Relaxed structures: C2/m Sc2Si2O7(010) on I4/mcm TlInTe2(110)

3 cells of Sc2Si2O7(010) on 2 of TlInTe2(110), with [101] along [1-1-1]; the film is strained by +0.3% and −2.5% in the plane and +1.1% along its normal. The learned potential PET-MAD placed the film on the substrate, for up to three pairs of terminations. DFT then relaxed up to 6 Å on each side of the interface, with the rest of the substrate held and the rest of the film rigid, and the same atoms of each slab alone.

The interface (16 In, 105 O, 30 Sc, 30 Si, 32 Te and 16 Tl atoms), relaxed in r2SCAN+rVV10:
229
Lattice="7.0347 0 0 0.3964 12.405 0 0 0 60.48" pbc="T T F"
Tl 2.785 4.548 7.527
Tl 6.501 10.751 7.527
Te 4.48 1.542 7.909
Te 1.161 7.744 7.909
In 3.476 0.054 10.073
In 5.401 3.055 10.086
Te 4.436 5.723 10.119
In 7.192 6.257 10.073
In 2.081 9.258 10.086
Te 1.117 11.925 10.119
Te 1.128 3.585 10.159
Te 4.844 9.787 10.159
Te 4.442 1.544 12.269
Te 1.123 7.747 12.269
Tl 0.929 1.551 13.155
Tl 2.787 4.652 13.155
Tl 4.644 7.753 13.155
Tl 6.502 10.854 13.155
Te 6.304 4.652 13.996
Te 2.985 10.854 13.996
In 3.517 0 16.173
Te 6.314 0.432 16.173
Te 2.579 2.669 16.173
In 5.375 3.101 16.173
In 0.198 6.202 16.173
Te 2.994 6.635 16.173
Te 6.295 8.872 16.173
In 2.056 9.304 16.173
Te 6.304 4.652 18.35
Te 2.985 10.854 18.35
Tl 0.929 1.551 19.19
Tl 2.787 4.652 19.19
Tl 4.644 7.753 19.19
Tl 6.502 10.854 19.19
Te 4.446 1.551 20.031
Te 1.127 7.753 20.031
In 3.517 0 22.208
In 5.375 3.101 22.208
Te 1.137 3.533 22.208
Te 4.437 5.771 22.208
In 0.198 6.202 22.208
In 2.056 9.304 22.208
Te 4.852 9.736 22.208
Te 1.118 11.973 22.208
Te 4.446 1.551 24.384
Te 1.127 7.753 24.384
Tl 0.929 1.551 25.225
Tl 2.787 4.652 25.225
Tl 4.644 7.753 25.225
Tl 6.502 10.854 25.225
Te 6.446 4.838 26.197
Te 2.834 10.666 26.247
In 5.368 2.909 27.937
Te 2.548 2.783 27.983
In 3.323 0.094 28.196
Te 6.127 0.252 28.226
Te 6.165 8.886 28.205
In 7.083 6.243 28.618
In 1.858 9.475 28.654
Te 2.629 6.924 29.622
Te 6.217 4.119 30.281
Te 2.78 11.325 30.558
Tl 2.125 3.045 31.354
Tl 5.364 8.577 31.428
Sc 0.659 11.822 32.841
O 0.8 1.373 32.921
O 4.359 1.642 32.903
Sc 5.023 3.576 32.907
Sc 2.594 7.523 32.863
O 6.942 9.892 32.906
O 5.593 5.519 32.986
O 2.039 5.614 32.962
O 3.379 9.41 32.992
O 4.126 11.724 34.061
Si 4.533 0.71 34.207
O 6.077 7.791 34.207
Si 3.227 10.411 34.249
O 6.064 0.09 34.337
Si 0.569 2.161 34.323
O 1.506 3.452 34.314
Si 2.316 4.832 34.346
Si 5.339 6.359 34.32
Si 7.091 9.028 34.285
O 6.135 2.871 34.433
O 3.83 4.209 34.431
O 3.794 6.925 34.4
O 1.495 8.264 34.394
O 1.729 11.102 34.363
O 4.113 1.481 35.609
O 0.944 1.327 35.678
O 5.761 5.567 35.694
O 1.911 5.651 35.703
O 3.563 9.645 35.66
O 6.742 9.847 35.652
Sc 4.949 3.507 36.007
Sc 2.719 7.661 36.001
Sc 0.524 11.789 35.988
Sc 2.553 1.435 36.979
Sc 0.317 5.582 36.996
Sc 5.146 9.718 36.992
O 3.348 3.4 37.292
O 6.558 3.614 37.285
O 1.114 7.556 37.282
O 4.334 7.755 37.288
O 5.952 11.688 37.283
O 2.136 11.876 37.28
Si 5.164 0.117 38.629
O 3.652 0.713 38.628
O 6.048 1.451 38.63
O 1.419 2.167 38.628
Si 6.946 2.775 38.628
Si 2.951 4.253 38.629
O 1.439 4.848 38.628
O 3.835 5.586 38.63
O 6.241 6.302 38.628
Si 4.734 6.91 38.628
Si 0.738 8.387 38.629
O 6.261 8.983 38.628
O 1.622 9.721 38.63
O 4.028 10.437 38.628
Si 2.521 11.045 38.628
O 3.342 3.42 39.979
O 6.559 3.607 39.98
O 1.129 7.555 39.979
O 4.346 7.742 39.98
O 5.951 11.69 39.979
O 2.133 11.877 39.98
Sc 2.538 1.444 40.259
Sc 0.325 5.579 40.259
Sc 5.147 9.714 40.259
Sc 4.949 3.512 41.291
Sc 2.736 7.647 41.291
Sc 0.523 11.781 41.291
O 0.931 1.352 41.573
O 4.146 1.538 41.569
O 5.753 5.487 41.573
O 1.933 5.673 41.569
O 3.54 9.622 41.573
O 6.755 9.808 41.569
O 6.043 0.099 42.921
Si 4.535 0.708 42.921
Si 0.54 2.185 42.922
O 6.063 2.781 42.921
O 1.424 3.519 42.923
O 3.83 4.234 42.921
Si 2.323 4.843 42.921
Si 5.362 6.32 42.922
O 3.85 6.916 42.921
O 6.246 7.654 42.923
O 1.617 8.369 42.921
Si 7.145 8.977 42.921
Si 3.149 10.455 42.922
O 1.638 11.051 42.921
O 4.033 11.789 42.923
O 0.931 1.353 44.272
O 4.148 1.539 44.273
O 5.753 5.487 44.272
O 1.935 5.674 44.273
O 3.54 9.623 44.272
O 6.757 9.809 44.273
Sc 4.949 3.512 44.552
Sc 2.736 7.647 44.552
Sc 0.523 11.782 44.552
Sc 2.538 1.444 45.584
Sc 0.325 5.579 45.584
Sc 5.147 9.714 45.584
O 3.342 3.419 45.866
O 6.557 3.606 45.863
O 1.129 7.554 45.866
O 4.344 7.74 45.863
O 5.951 11.689 45.866
O 2.132 11.876 45.863
Si 5.164 0.117 47.215
O 3.652 0.713 47.214
O 6.048 1.451 47.216
O 1.419 2.167 47.215
Si 6.946 2.775 47.215
Si 2.951 4.253 47.215
O 1.439 4.848 47.214
O 3.835 5.586 47.216
O 6.241 6.302 47.215
Si 4.734 6.91 47.215
Si 0.738 8.387 47.215
O 6.261 8.983 47.214
O 1.622 9.721 47.216
O 4.028 10.437 47.215
Si 2.521 11.045 47.215
O 3.34 3.41 48.554
O 6.558 3.618 48.554
O 1.127 7.545 48.554
O 4.345 7.753 48.554
O 5.949 11.68 48.554
O 2.132 11.888 48.554
Sc 2.537 1.444 48.868
Sc 0.325 5.579 48.868
Sc 5.147 9.714 48.868
Sc 4.948 3.512 49.823
Sc 2.736 7.647 49.823
Sc 0.523 11.782 49.823
O 0.982 1.369 50.226
O 4.093 1.521 50.225
O 5.804 5.504 50.226
O 1.88 5.656 50.225
O 3.591 9.639 50.226
O 6.702 9.791 50.225
O 5.992 0.046 51.407
O 6.119 2.845 51.404
O 3.779 4.181 51.407
O 3.906 6.979 51.404
O 1.566 8.316 51.407
O 1.693 11.114 51.404
Si 4.496 0.721 51.605
Si 0.579 2.169 51.606
Si 2.283 4.856 51.605
Si 5.401 6.304 51.606
Si 7.105 8.991 51.605
Si 3.188 10.439 51.606
O 1.432 3.512 51.748
O 6.254 7.647 51.748
O 4.041 11.782 51.748
Sc 4.951 3.513 52.862
Sc 2.738 7.648 52.862
Sc 0.525 11.783 52.862
O 0.693 1.295 52.954
O 4.377 1.598 52.951
O 5.515 5.43 52.954
O 2.164 5.733 52.951
O 3.303 9.565 52.954
O 6.986 9.868 52.951

The strained slab of C2/m Sc2Si2O7(010) alone (105 O, 30 Sc and 30 Si atoms), relaxed in r2SCAN+rVV10:
165
Lattice="7.0347 0 0 0.3964 12.405 0 0 0 33.6" pbc="T T F"
O 0.694 1.292 6.768
O 4.38 1.598 6.768
O 5.516 5.427 6.767
O 2.167 5.733 6.769
O 3.304 9.563 6.768
O 6.989 9.868 6.768
Sc 4.948 3.513 6.856
Sc 2.736 7.648 6.856
Sc 0.523 11.782 6.856
O 1.431 3.513 7.967
O 6.253 7.648 7.966
O 4.041 11.782 7.968
Si 4.497 0.72 8.116
Si 0.578 2.17 8.116
Si 2.284 4.855 8.116
Si 5.4 6.305 8.116
Si 7.106 8.99 8.116
Si 3.187 10.44 8.116
O 5.994 0.046 8.316
O 6.116 2.844 8.316
O 3.781 4.181 8.316
O 3.903 6.979 8.316
O 1.568 8.316 8.316
O 1.69 11.114 8.316
O 0.979 1.371 9.497
O 4.096 1.519 9.498
O 5.802 5.506 9.497
O 1.883 5.654 9.498
O 3.588 9.641 9.498
O 6.705 9.789 9.498
Sc 4.949 3.512 9.9
Sc 2.736 7.647 9.9
Sc 0.523 11.782 9.9
Sc 2.537 1.445 10.854
Sc 0.324 5.58 10.854
Sc 5.146 9.714 10.854
O 3.341 3.408 11.169
O 6.558 3.617 11.166
O 1.128 7.543 11.169
O 4.345 7.752 11.166
O 5.95 11.678 11.169
O 2.132 11.887 11.166
Si 5.164 0.117 12.508
O 3.652 0.713 12.506
O 6.047 1.451 12.508
O 1.419 2.166 12.507
Si 6.946 2.775 12.507
Si 2.951 4.252 12.508
O 1.439 4.848 12.506
O 3.835 5.586 12.508
O 6.241 6.301 12.507
Si 4.733 6.91 12.507
Si 0.738 8.387 12.508
O 6.261 8.983 12.506
O 1.622 9.721 12.508
O 4.028 10.436 12.507
Si 2.521 11.045 12.507
O 3.342 3.42 13.857
O 6.559 3.607 13.858
O 1.129 7.555 13.857
O 4.346 7.742 13.858
O 5.951 11.69 13.857
O 2.133 11.877 13.858
Sc 2.538 1.444 14.138
Sc 0.325 5.579 14.138
Sc 5.147 9.714 14.138
Sc 4.949 3.511 15.169
Sc 2.736 7.646 15.169
Sc 0.523 11.781 15.169
O 4.146 1.538 15.448
O 1.933 5.673 15.448
O 6.755 9.808 15.448
O 0.931 1.352 15.451
O 5.753 5.487 15.451
O 3.54 9.622 15.451
O 6.042 0.099 16.8
Si 4.535 0.707 16.8
Si 0.54 2.185 16.801
O 6.063 2.781 16.8
O 1.424 3.518 16.802
O 3.83 4.234 16.8
Si 2.322 4.842 16.8
Si 5.362 6.32 16.801
O 3.85 6.916 16.8
O 6.246 7.653 16.802
O 1.617 8.369 16.8
Si 7.144 8.977 16.8
Si 3.149 10.455 16.801
O 1.637 11.051 16.8
O 4.033 11.788 16.802
O 0.931 1.352 18.151
O 4.148 1.539 18.152
O 5.753 5.487 18.151
O 1.935 5.674 18.152
O 3.54 9.622 18.151
O 6.757 9.809 18.152
Sc 4.949 3.512 18.431
Sc 2.736 7.647 18.431
Sc 0.523 11.782 18.431
Sc 2.538 1.444 19.463
Sc 0.325 5.579 19.463
Sc 5.147 9.714 19.463
O 3.342 3.419 19.745
O 6.557 3.605 19.741
O 1.129 7.554 19.745
O 4.344 7.74 19.741
O 5.951 11.689 19.745
O 2.131 11.875 19.741
Si 5.164 0.117 21.094
O 3.652 0.713 21.093
O 6.047 1.451 21.095
O 1.419 2.166 21.093
Si 6.946 2.775 21.093
Si 2.951 4.252 21.094
O 1.439 4.848 21.093
O 3.835 5.586 21.095
O 6.241 6.301 21.093
Si 4.733 6.91 21.093
Si 0.738 8.387 21.094
O 6.261 8.983 21.093
O 1.622 9.721 21.095
O 4.028 10.436 21.093
Si 2.521 11.045 21.093
O 3.34 3.41 22.433
O 6.558 3.618 22.433
O 1.127 7.545 22.433
O 4.345 7.753 22.433
O 5.949 11.68 22.433
O 2.132 11.888 22.433
Sc 2.537 1.444 22.747
Sc 0.325 5.579 22.747
Sc 5.146 9.714 22.747
Sc 4.948 3.512 23.701
Sc 2.735 7.647 23.701
Sc 0.523 11.782 23.701
O 0.982 1.369 24.104
O 4.093 1.521 24.104
O 5.804 5.504 24.104
O 1.88 5.656 24.104
O 3.591 9.639 24.104
O 6.702 9.79 24.104
O 5.991 0.046 25.285
O 6.118 2.844 25.283
O 3.779 4.181 25.285
O 3.905 6.979 25.283
O 1.566 8.316 25.285
O 1.693 11.114 25.283
Si 4.495 0.721 25.484
Si 0.579 2.169 25.485
Si 2.283 4.856 25.484
Si 5.401 6.304 25.485
Si 7.105 8.991 25.484
Si 3.188 10.439 25.485
O 1.432 3.512 25.627
O 6.254 7.647 25.627
O 4.041 11.782 25.627
Sc 4.95 3.513 26.741
Sc 2.738 7.648 26.741
Sc 0.525 11.783 26.741
O 0.693 1.295 26.833
O 4.377 1.598 26.83
O 5.515 5.43 26.833
O 2.164 5.733 26.83
O 3.302 9.564 26.833
O 6.986 9.868 26.83
